Relaxed surfaces of YPb6Te7 (R-3)

Miller indices refer to the conventional cell with roughly a = 12.0 Å, c = 11.1 Å. A slab's termination, or an adsorbate's site, needn't be the most stable one. Unless it was free, the lattice is the bulk crystal's, which may come from another functional.

A (10-11) slab (12 Pb, 14 Te and 2 Y atoms), relaxed in r2SCAN+rVV10 with the first 10 atoms held:
28
Lattice="7.9837 0 0 -1.5429 7.8332 0 0 0 29.8675" pbc="T T F"
Pb 3.889 0.598 12.437
Te -0.317 6.695 12.906
Pb 5.063 4.802 13.549
Te 2.449 2.978 14.081
Pb -0.165 1.154 14.612
Te 3.672 7.095 15.255
Pb 1.009 5.359 15.724
Te 6.251 3.641 16.299
Pb 3.733 1.763 16.785
Te -0.552 7.705 17.408
Te 6.661 1.033 7.664
Pb 2.554 7.363 8.308
Te -0.286 5.432 8.686
Pb 5.463 3.376 9.144
Te 2.482 1.645 9.819
Y 6.37 7.751 10.159
Te 3.801 6.056 10.77
Pb 1.07 4.3 11.161
Te 6.554 2.32 11.82
Y 4.949 5.981 17.922
Te 2.421 4.196 18.379
Pb -0.082 2.209 19.245
Te 5.152 0.5 19.411
Pb 1.2 6.625 20.405
Te 6.195 4.903 20.5
Pb 3.284 3.939 21.284
Te 1.248 1.252 21.766
Pb 5.016 7.292 21.854
